Relaxed structures: P4/nmm PaAs2(001) on Fm-3m Ac(100)

1 cell of PaAs2(001) on 1 of Ac(100), with [010] along [011]; the film is strained by +0.1% and +0.1% in the plane and +0.1% along its normal. The learned potential PET-MAD placed the film on the substrate, for up to three pairs of terminations. DFT then relaxed up to 6 Å on each side of the interface, with the rest of the substrate held and the rest of the film rigid, and the same atoms of each slab alone.

The interface (5 Ac, 8 As and 4 Pa atoms), relaxed in r2SCAN+rVV10:
17
Lattice="4.0002 0 0 0 4.0002 0 0 0 40.32" pbc="T T F"
Ac 3.998 0.007 6.598
Ac 2.001 2.006 9.204
Ac 0 0 11.888
Ac 2.001 1.996 14.614
Ac 0 3.991 17.382
As 2.001 3.977 19.968
Pa 0.001 1.977 20.91
As 2 1.977 23.088
As 0 3.977 23.09
Pa 2.001 3.977 25.354
As 0.001 1.977 26.028
As 2.007 3.975 28.289
Pa 0.008 1.974 28.963
As 2.008 1.971 31.235
As 4 3.968 31.234
Pa 2.001 3.981 33.473
As 3.999 1.979 34.223

The strained slab of P4/nmm PaAs2(001) alone (8 As and 4 Pa atoms), relaxed in r2SCAN+rVV10:
12
Lattice="4.0002 0 0 0 4.0002 0 0 0 28" pbc="T T F"
As 2.009 3.954 6.915
Pa 0.008 1.954 7.685
As 2.011 1.956 9.919
As 0.006 3.956 9.92
Pa 2.009 3.955 12.195
As 0.009 1.954 12.868
As 2.016 3.952 15.13
Pa 0.016 1.952 15.804
As 2.017 1.949 18.076
As 0.008 3.946 18.074
Pa 2.009 3.959 20.313
As 0.007 1.956 21.064
